Relaxed point defects in TaC8Zr8Sb2Na (R-3m)

Each is one defect in a periodic cell, named by the atoms that it adds and removes. Nearby atoms may have rearranged, and its site needn't be the most stable one. Unless it was free, the lattice is the bulk crystal's, which may come from another functional.

One interstitial He atom (C32HeNa4Sb8Ta4Zr32), relaxed in r2SCAN with the lattice free:
81
Lattice="-3.3398 -5.7847 0 0 11.5695 0 0 19.2825 -31.1264" pbc="T T T"
Ta -3.339 13.493 -31.104
Ta -1.669 16.385 -31.104
Ta -3.339 19.278 -31.103
Ta -1.669 22.17 -31.104
C -3.339 15.421 -29.881
C -1.669 18.314 -29.881
C -3.339 21.206 -29.881
C -1.669 24.099 -29.881
Zr -3.339 17.349 -28.478
Zr -1.669 20.242 -28.478
Zr -3.339 23.134 -28.477
Zr -1.669 26.027 -28.478
C -3.339 13.493 -27.147
C -1.669 16.386 -27.147
C -3.339 19.278 -27.146
C -1.669 22.17 -27.147
Zr -3.339 15.421 -25.786
Zr -1.669 18.314 -25.787
Zr -3.339 21.206 -25.787
Zr -1.669 24.098 -25.787
C -3.339 11.565 -24.413
C -1.669 14.457 -24.413
C -3.339 17.35 -24.413
C -1.669 20.242 -24.413
Zr -3.339 13.492 -23.11
Zr -1.668 16.386 -23.11
Zr -3.339 19.278 -23.11
Zr -1.67 22.17 -23.109
C -3.339 15.421 -21.651
C -3.339 9.638 -21.649
C -1.67 12.528 -21.649
C -1.668 18.313 -21.649
Zr -3.339 11.565 -20.451
Zr -1.669 14.457 -20.46
Zr -3.339 17.349 -20.46
Zr -1.669 20.242 -20.46
Sb -3.339 7.708 -18.154
Sb -1.661 10.596 -18.129
Sb -3.339 13.502 -18.129
Sb -1.677 16.381 -18.129
Na -3.339 9.727 -15.569
Na -1.748 12.484 -15.569
Na -1.59 18.268 -15.569
Na -3.339 3.852 -15.536
He -3.339 7.708 -15.122
Sb -3.339 5.757 -12.944
Sb -1.649 8.684 -12.944
Sb -3.339 11.565 -12.946
Sb -1.689 14.469 -12.944
Zr -3.339 1.923 -10.621
Zr -1.668 4.816 -10.621
Zr -3.339 7.708 -10.633
Zr -1.67 10.601 -10.621
C -3.339 3.852 -9.43
C -1.671 6.745 -9.431
C -3.339 9.635 -9.431
C -1.667 12.53 -9.431
Zr -3.339 -0.005 -7.971
Zr -1.668 2.887 -7.972
Zr -3.339 5.781 -7.972
Zr -1.67 8.672 -7.972
C -3.339 1.924 -6.668
C -1.669 4.816 -6.668
C -3.339 7.708 -6.668
C -1.669 10.601 -6.668
Zr -3.339 -1.933 -5.294
Zr -1.669 0.959 -5.294
Zr -3.339 3.852 -5.295
Zr -1.669 6.744 -5.294
C -3.339 -0.005 -3.935
C -1.669 2.888 -3.934
C -3.339 5.78 -3.934
C -1.669 8.672 -3.934
Zr -3.339 -3.861 -2.603
Zr -1.669 -0.969 -2.603
Zr -3.339 1.924 -2.603
Zr -1.669 4.816 -2.603
C -3.339 -1.933 -1.2
C -1.669 0.959 -1.2
C -3.339 3.852 -1.2
C -1.669 6.744 -1.2
